Relaxed structures: amorphous Ta51Al35Si14 oxide

A learned potential made each cell by melting and quenching, and DFT then relaxed it at 0 K.

A cell of the glass, with its volume free (Al11O69Si5Ta17), relaxed in r2SCAN+rVV10:
102
Lattice="11.1884 0 0 0 11.1884 0 0 0 11.1884" pbc="T T T"
O 8.102 1.982 0.256
O 2.558 6.972 0.258
O 7.314 9.566 0.499
O 5.294 1.799 0.59
O 3.773 9.56 0.648
O 1.737 0.341 0.725
Ta 3.769 0.345 0.809
Ta 1.185 2.502 0.865
O 8.921 7.528 0.875
O 4.227 4.599 1.004
O 10.746 1.39 1.203
O 11.166 6.362 1.441
Ta 0.158 10.542 1.405
Al 9.234 2.332 1.467
O 9.409 4.074 1.518
O 3.097 2.124 1.644
Al 4.631 3.047 1.678
Ta 1.559 7.187 1.768
O 1.149 8.987 2.021
Ta 8.236 8.966 2.117
Ta 9.369 5.777 2.212
O 9.502 10.287 2.169
O 0.961 3.547 2.391
O 4.706 11.107 2.429
O 7.502 5.725 2.547
O 8.462 1.73 2.958
O 5.864 3.245 2.96
O 6.827 9.515 3.236
O 2.408 6.505 3.313
O 0.502 11.114 3.287
O 9.119 7.742 3.441
O 4.158 8.398 3.394
Al 6.274 4.943 3.471
O 10.274 5.256 3.78
O 4.928 5.871 3.929
Ta 5.038 9.958 3.917
Al 0.334 3.99 4.03
Si 3.778 6.947 4.117
Ta 7.258 2.167 4.247
O 10.674 2.494 4.492
O 5.939 0.878 4.64
Ta 11.071 0.719 4.819
O 7.124 4.034 4.836
O 3.634 10.963 4.923
Al 9.004 7.367 5.164
O 3.742 2.873 5.303
O 1.476 4.24 5.332
Al 4.42 1.315 5.416
O 7.676 6.302 5.405
O 3.493 7.271 5.647
O 5.66 9.255 5.618
O 1.389 0.835 5.799
O 8.235 1.928 5.832
O 9.886 10.752 5.766
Si 2.707 3.733 6.224
Si 7.615 4.918 6.174
O 8.256 8.695 6.162
O 10.225 6.888 6.281
Al 2.67 11.091 6.564
Si 6.666 8.704 6.731
O 8.968 4.311 6.825
O 3.601 4.995 6.814
O 2.305 9.458 6.955
O 4.126 0.867 7.088
Al 2.783 7.82 7.089
O 6.392 4.774 7.213
O 6.167 7.36 7.434
Ta 9.19 10.05 7.461
Ta 9.043 2.476 7.606
O 2.337 2.956 7.656
Ta 4.909 5.847 7.821
O 1.298 7.314 7.78
O 7.029 9.919 7.774
Ta 10.966 6.371 7.932
O 8.864 0.561 8.039
O 10.874 9.653 8.116
O 10.769 2.389 8.2
O 1.997 0.299 8.303
O 0.522 4.761 8.31
O 3.806 7.362 8.463
Al 1.38 9.855 8.486
Ta 3.473 1.624 8.829
O 7.867 2.946 8.921
Al 0.925 3.234 9.048
O 5.089 2.506 9.105
O 8.659 9.134 9.378
O 4.603 5.058 9.46
O 10.187 6.95 9.515
O 5.266 9.165 9.648
O 6.7 0.544 9.828
O 2.198 9.032 9.751
Ta 6.91 9.946 9.854
O 3.952 0.312 10.134
O 2.262 2.46 10.121
Ta 6.659 2.465 10.393
Ta 3.75 8.258 10.456
Al 9.67 8.232 10.552
O 0.275 3.489 10.791
O 6.45 4.306 11.007
Si 5.116 5.28 11.027
O 5.154 6.892 11.093
O 10.737 9.533 11.141

A cell of the glass, with its volume free (Al12O66Si4Ta16), relaxed in r2SCAN+rVV10:
98
Lattice="10.6952 0 0 0 10.6952 0 0 0 10.6952" pbc="T T T"
Al 3.004 3.195 0.134
O 8.144 7.924 0.162
O 7.42 0.114 0.346
Ta 10.149 4.929 0.498
O 5.542 5.674 0.559
O 10.145 1.659 0.658
Ta 2.225 7.712 0.655
O 0.274 8.572 0.674
O 7.42 2.783 0.773
O 4.19 7.941 0.779
O 0.851 6.183 1.151
Al 7.691 9.254 1.155
O 8.556 5.346 1.348
O 3.861 10.511 1.329
Si 4.661 6.589 1.569
O 3.105 6.07 1.651
Ta 7.833 1.322 1.92
O 2.792 3.45 1.901
O 0.222 3.897 1.944
Al 1.785 4.916 2.148
O 8.952 10.102 2.126
O 6.415 8.926 2.223
O 2.099 8.742 2.292
Ta 0.107 9.495 2.294
O 0.993 0.442 2.351
Al 0.101 2.119 2.445
O 6.303 1.24 2.926
O 9.121 2.004 3.036
Al 8.133 5.653 3.029
O 5.352 6.534 3.032
Ta 3.232 10.266 3.115
O 3.561 1.387 3.586
O 8.002 7.312 3.559
Al 2.757 3.032 3.836
O 9.601 5.129 3.811
O 2.127 4.926 3.893
Ta 6.192 8.214 3.93
O 10.401 8.611 3.938
O 4.554 9.257 3.946
O 1.005 2.401 3.987
Al 5.278 1.773 4.328
O 4.555 3.509 4.27
O 7.207 4.85 4.441
O 2.021 9.779 4.47
Al 8.91 8.253 4.982
O 7.341 9.144 5.063
O 6.779 2.216 5.242
Ta 5.407 4.9 5.34
Ta 9.008 5.01 5.571
O 5.864 6.832 5.65
O 4.746 0.701 5.679
Ta 1.805 5.323 5.742
O 1.305 7.141 5.654
O 9.438 1.73 5.847
O 2.359 3.247 5.838
Ta 0.945 9.134 5.853
Ta 0.699 2.212 6.036
O 0.085 4.374 5.966
O 8.989 6.761 6.047
O 1.038 0.444 6.209
O 9.846 9.154 6.272
O 3.635 5.567 6.424
Ta 7.836 2.061 6.681
O 5.776 4.102 6.838
O 8.282 3.884 6.973
O 4.922 8.751 7.22
Ta 4.899 10.591 7.312
O 6.784 0.469 7.398
Al 5.879 7.318 7.369
O 2.028 9.143 7.45
O 1.581 5.405 7.77
O 0.354 2.539 7.915
O 7.436 7.341 8.152
O 3.454 0.612 8.298
Al 3.28 5.647 8.329
O 5.024 6.259 8.59
O 0.195 8.248 8.744
Al 0.797 6.547 8.813
O 7.798 1.948 8.935
Si 1.301 9.537 8.86
O 8.539 9.771 8.913
O 0.472 0.185 9.101
Al 7.252 0.24 9.238
Ta 8.839 7.988 9.154
O 6.736 4.32 9.445
O 5.517 10.45 9.4
O 3.869 4.41 9.603
O 9.977 6.175 9.595
O 2.381 6.764 9.587
Ta 0.428 2.039 9.767
Si 5.383 5.114 9.752
O 9.363 3.662 9.911
Si 7.792 3.215 9.958
O 2.414 9.371 10.069
Ta 3.918 0.481 10.255
O 1.24 3.828 10.292
O 2.195 1.597 10.408
O 4.547 2.159 10.662

A cell of the glass, with its volume free (Al11O69Si5Ta17), relaxed in r2SCAN+rVV10:
102
Lattice="11.3203 0 0 0 11.3203 0 0 0 11.3203" pbc="T T T"
Al 10.934 11.021 0.038
O 4.743 10.618 0.177
O 5.033 1.95 0.34
O 0.474 5.946 0.575
O 0.258 3.279 0.701
O 9.4 4.629 0.709
O 5.57 6.187 0.782
Ta 7.714 5.427 0.962
O 6.623 3.83 1.056
Si 10.954 4.692 1.186
Ta 1.85 7.139 1.205
O 0.9 8.862 1.295
Al 9.448 0.957 1.659
O 10.381 10.695 1.722
O 3.437 8.471 1.778
O 3.17 0.247 1.888
O 7.935 1.674 1.979
Ta 6.141 1.962 1.99
Ta 4.769 9.989 1.997
O 3.048 6.013 2.194
O 5.946 0.096 2.342
Ta 4.753 6.935 2.34
O 8.208 6.386 2.435
O 5.886 8.549 2.467
O 11.055 4.708 2.778
O 10.281 1.754 2.96
O 0.768 7.097 2.95
Ta 0.036 9.279 2.952
O 9.713 8.574 3.407
O 2.132 2.329 3.453
O 5.574 5.792 3.51
O 5.494 2.546 3.589
O 0.841 11.284 3.55
Ta 2.636 0.552 3.793
O 4.059 10.295 3.817
Si 0.256 5.81 3.861
Al 8.94 7.043 3.957
O 3.918 7.463 4.45
O 1.023 8.962 4.539
Ta 10.631 1.273 4.7
O 1.441 5.07 4.683
O 10.309 6.253 4.703
Al 4.588 5.885 4.948
O 3.933 4.297 5.036
O 7.713 6.707 5.133
Ta 2.218 3.384 5.16
O 3.634 1.748 5.287
O 6.852 4.027 5.288
O 0.419 2.51 5.434
Ta 3.773 9.137 5.403
O 8.982 1.521 5.54
Ta 5.399 2.718 5.641
O 2.527 10.73 5.582
O 10.844 10.968 5.74
Si 7.122 5.479 5.951
O 6.517 1.357 6.228
O 5.365 9.184 6.269
Ta 0.779 9.742 6.347
O 7.891 10.511 6.306
O 5.559 5.939 6.408
Si 8.009 0.755 6.642
O 2.551 8.401 6.675
O 2.224 3.443 7.027
O 10.979 8.423 6.982
Al 6.886 9.46 7.201
O 5.133 3.46 7.337
O 7.853 5.263 7.412
O 1.249 6.165 7.518
O 7.901 8.189 7.872
O 8.48 1.012 8.14
Al 2.017 4.723 8.135
Al 5.175 5.028 8.088
Al 11.279 7.163 8.136
Al 2.6 7.312 8.09
O 1.321 10.419 8.086
O 3.523 5.734 8.371
Ta 8.073 6.61 8.746
O 6.134 10.078 8.667
O 6.009 6.513 8.786
O 9.927 6.479 8.911
O 3.937 8.165 8.908
O 1.254 8.004 9.142
O 4.008 0.286 9.413
O 10.603 2.295 9.371
Si 1.209 9.619 9.501
O 1.213 4.297 9.58
Al 8.908 1.746 9.66
Ta 4.664 9.764 9.69
O 5.2 4.569 9.952
O 7.523 2.689 10.107
O 11.09 9.829 10.163
Ta 4.774 6.655 10.3
O 2.759 2.349 10.405
Ta 0.8 2.674 10.353
O 2.511 9.973 10.442
Al 6 3.19 10.704
O 7.818 6.401 10.688
O 5.464 8.341 10.842
O 2.99 6.744 10.976
Ta 3.158 0.649 11.073
O 1.093 0.723 11.172
O 9.545 0.838 11.19

A cell of the glass, with its volume free (Al12O66Si4Ta16), relaxed in r2SCAN+rVV10:
98
Lattice="11.0083 0 0 0 11.0083 0 0 0 11.0083" pbc="T T T"
Ta 4.968 5.071 0.109
O 2.018 2.861 0.189
O 5.395 8.941 0.235
O 0.372 5.176 0.315
O 0.058 9.168 0.438
Ta 5.83 1.88 0.544
Al 7.887 3.927 0.814
O 2.832 8.718 0.863
O 8.219 9.679 0.922
O 4.162 1.449 1.128
Ta 9.569 8.315 1.139
O 6.532 0.27 1.488
O 4.805 6.512 1.45
Al 3.068 2.724 1.563
O 4.021 4.224 1.595
O 6.63 3.117 1.7
O 9.121 4.668 1.725
Ta 4.412 8.623 2.087
Ta 10.835 5.164 2.213
O 10.432 7.037 2.281
O 0.234 3.203 2.604
O 1.859 5.193 2.597
O 8.916 0.83 2.71
Al 3.64 5.728 2.701
O 3.561 10.266 2.825
O 6.083 9.124 2.921
Ta 7.591 10.376 2.884
O 8.826 8.824 3.081
O 0.692 0.531 3.228
O 2.621 2.364 3.22
O 3.583 7.456 3.266
Ta 10.245 1.819 3.62
Ta 2.397 0.187 3.958
O 9.176 3.324 4.246
Ta 1.773 3.897 4.169
O 3.704 4.723 4.173
O 10.989 5.127 4.235
Al 9.048 8.047 4.673
O 7.47 10.766 4.74
O 8.389 6.388 4.915
O 1.81 9.756 5.018
O 0.645 2.587 5.091
O 10.556 8.491 5.26
O 9.817 0.949 5.369
O 3.121 1.181 5.413
Ta 9.423 4.755 5.527
O 5.459 6.329 5.494
O 4.908 10.4 5.626
O 7.179 2.28 5.737
O 7.646 8.476 5.726
O 2.105 4.718 5.921
Al 4.058 5.121 5.884
Al 8.194 0.901 6.14
Si 0.883 8.842 6.058
Al 6.456 9.803 6.089
Ta 6.925 6.771 6.405
Si 4.017 0.373 6.529
O 5.08 3.874 6.546
O 7.536 4.8 6.512
Al 10.73 1.922 6.609
O 10.398 5.94 6.605
O 1.636 7.52 6.629
Si 6.579 3.405 6.689
Al 1.089 5.869 6.82
O 9.873 3.485 6.914
O 5.731 8.435 7.218
O 0.511 9.796 7.343
O 7.151 10.956 7.257
O 3.736 6.101 7.369
O 2.976 10.529 7.434
O 4.797 1.284 7.589
O 1.051 1.385 7.566
O 9.228 1.38 7.773
Si 1.511 10.93 7.964
O 7.006 2.797 8.205
Al 6.324 1.096 8.326
O 7.08 6.782 8.444
O 1.469 5.236 8.465
Ta 9.042 2.967 8.904
Ta 3.003 6.581 8.95
O 8.941 4.84 9.05
Ta 5.63 8.221 9.108
O 3.611 8.478 9.2
O 10.863 2.969 9.511
O 7.092 9.263 9.473
O 1.326 7.477 9.601
O 1.611 10.708 9.593
O 4.953 6.459 9.715
Al 8.049 6.1 9.777
O 6.305 0.649 10.039
Ta 1.221 4.106 10.107
O 3.078 5.166 10.322
O 5.219 3.312 10.378
Ta 1.722 9.05 10.47
O 8.254 2.668 10.63
O 8.926 7.22 10.823
O 6.986 5.271 10.985
Al 6.741 10.12 10.997

A cell of the glass, with its volume free (Al11O69Si5Ta17), relaxed in r2SCAN+rVV10:
102
Lattice="11.1454 0 0 0 11.1454 0 0 0 11.1454" pbc="T T T"
O 3.991 5.335 0.008
O 10.704 2.278 0.188
O 6.664 4.436 0.176
Ta 4.353 7.284 0.216
O 8.996 8.437 0.203
O 3.395 8.943 0.507
O 2.722 1.008 0.736
O 2.232 6.843 0.828
Si 1.848 8.457 0.841
Ta 9.427 1.315 1.029
O 9.897 10.514 1.113
Ta 1.917 4.94 1.362
O 8.092 2.591 1.541
O 4.768 2.763 1.647
O 0.174 5.293 1.689
Ta 6.513 3.53 1.847
O 4.997 7.082 2.019
O 1.769 3.113 2.306
O 1.397 9.018 2.25
Ta 8.999 9.003 2.252
Ta 3.255 1.739 2.368
O 7.508 7.767 2.392
O 6.699 5.196 2.747
O 10.172 7.572 2.686
O 10.384 1.726 2.752
O 7.634 10.424 2.774
O 2.998 5.287 2.9
Si 6.329 6.78 2.858
O 3.99 0.181 3.064
Al 10.624 5.903 3.332
O 6.636 2.645 3.596
O 10.15 9.865 3.594
O 1.058 6.747 3.823
Ta 0.411 2.57 3.929
O 1.988 1.346 4.024
O 11.089 4.334 4.048
Ta 0.515 8.755 3.975
O 3.994 2.765 4.249
Si 2.601 6.261 4.156
O 3.475 7.597 4.168
O 8.992 5.88 4.262
O 6.129 6.908 4.515
Al 3.505 10.406 4.485
O 5.174 9.6 4.602
Ta 7.05 10.446 4.559
O 1.892 9.748 4.72
Ta 5.624 2.801 5.141
O 7.878 8.891 5.074
Al 4.809 7.952 5.177
O 8.506 0.273 5.333
O 6.096 0.938 5.44
O 10.555 1.937 5.432
Al 2.947 1.876 5.568
O 2.776 5.537 5.562
Ta 7.709 5.787 5.56
O 10.936 8.04 5.577
O 6.38 4.443 5.685
O 3.563 0.23 5.993
O 1.71 3.008 5.958
Ta 9.933 0.604 6.532
Al 1.87 4.587 6.665
O 4.483 2.346 6.761
O 4.238 8.231 6.81
O 8.765 4.899 6.866
O 7.394 7.137 6.874
O 6.566 10.172 6.853
O 0.321 5.306 7.092
O 9.682 9.733 7.097
O 0.589 0.219 7.241
Al 11.02 8.448 7.228
Ta 7.922 8.927 7.2
Ta 5.265 0.522 7.283
O 1.496 8.674 7.775
O 9.187 1.465 7.933
O 2.776 4.56 8.204
Ta 10.009 5.469 8.178
O 10.076 7.365 8.268
Ta 3.281 8.907 8.257
O 6.461 1.319 8.409
O 4.501 10.439 8.478
Si 0.804 0.145 8.835
O 5.604 4.7 9.026
O 7.737 8.876 9.019
Al 7.97 1.794 9.16
O 7.994 3.514 9.236
O 2.264 10.68 9.32
O 1.224 1.683 9.395
O 10.702 4.374 9.505
O 3.666 7.576 9.455
O 10.673 10.645 9.54
Ta 3.857 4.148 9.605
O 8.043 6.036 9.619
O 3.965 2.277 9.697
Si 7.083 4.699 9.771
Al 2.817 1.045 10.163
Al 0.519 3.125 10.187
Al 7.753 7.68 10.293
O 8.354 0.981 10.643
O 1.988 3.903 10.81
O 6.096 7.581 10.813
Al 10.357 9.524 10.818
O 0.708 8.686 10.902

A cell of the glass, with its volume free (Al11O67Si4Ta17), relaxed in r2SCAN+rVV10:
99
Lattice="10.8562 0 0 0 10.8562 0 0 0 10.8562" pbc="T T T"
O 1.495 2.45 0.132
Ta 10.206 8.721 0.156
O 9.056 7.185 0.296
Ta 8.787 2.968 0.41
O 7.369 1.774 0.525
O 0.116 10.661 0.569
O 4.618 7.017 0.707
Al 6.153 0.601 0.938
O 9.388 4.662 1.149
O 4.747 1.566 1.211
O 1.898 5.126 1.186
Si 8.642 6.06 1.434
O 7.049 5.666 1.502
O 0.442 7.736 1.535
O 6.729 8.17 1.465
O 9.824 1.98 1.707
O 8.998 9.528 1.686
Ta 10.119 0.294 2.447
Ta 5.451 6.404 2.424
O 6.588 10.567 2.362
O 2.543 0.018 2.5
Si 7.491 9.262 2.484
Ta 3.576 1.536 2.628
O 2.412 2.962 2.671
O 4.142 5.178 2.728
Al 2.429 4.692 2.828
O 9.203 6.749 2.845
Ta 0.209 7.438 3.336
O 4.518 7.848 3.41
O 0.874 5.544 3.487
O 0.379 9.44 3.479
O 8.703 0.378 3.62
O 0.463 0.997 3.71
O 7.72 8.595 3.938
O 6.544 6.253 3.986
Al 1.744 10.505 4.047
O 4.388 1.296 4.264
O 1.758 7.633 4.726
O 2.559 4.327 4.842
O 8.873 5.104 4.8
Ta 8.076 6.807 4.875
O 3.194 9.848 4.9
Al 0.836 4.627 5.016
O 10.037 7.519 5.084
Al 8.127 0.785 5.205
O 10.723 3.173 5.247
O 5.25 4.066 5.151
Ta 3.935 8.104 5.166
Al 0.324 1.488 5.405
O 7.73 2.519 5.375
O 1.93 0.913 5.607
Al 9.054 3.663 5.697
Si 3.902 4.7 5.716
O 4.01 6.302 5.673
O 6.651 0.116 5.845
Al 3.703 0.662 5.808
O 9.734 0.71 6.044
O 5.575 8.588 5.974
Al 6.102 2.901 6.086
O 0.374 5.574 6.387
Ta 0.707 7.65 6.425
O 7.39 6.354 6.623
O 4.688 1.986 6.683
Si 6.622 9.61 6.721
O 8.207 9.203 6.825
O 0.017 9.283 6.902
O 2.581 8.04 7.105
O 3.612 4.324 7.278
O 3.816 10.584 7.345
O 9.291 3.897 7.446
O 6.731 3.631 7.615
Ta 9.453 10.41 7.82
O 8.265 1.002 8.117
Al 10.566 5.272 8.057
O 0.619 6.97 8.246
O 6.14 9.67 8.274
Ta 3.952 2.778 8.39
Ta 7.47 5.477 8.365
Al 8.346 2.737 8.507
O 0.186 0.417 8.562
O 2.302 2.042 8.559
O 9.13 6.146 8.625
Ta 2.308 7.696 9.033
Ta 4.52 10.515 9.024
O 5.104 1.426 9.239
O 0.622 4.476 9.28
O 6.497 6.764 9.404
O 4.094 8.489 9.486
O 9.302 9.395 9.476
O 2.712 6.072 9.649
O 9.69 2.356 9.802
O 7.812 4.028 9.752
O 3.861 3.787 10.01
Ta 1.224 0.855 10.051
O 1.057 8.623 10.096
O 2.803 10.745 10.051
Ta 2.05 4.284 10.45
Ta 5.729 8.07 10.574
O 5.709 10.049 10.738
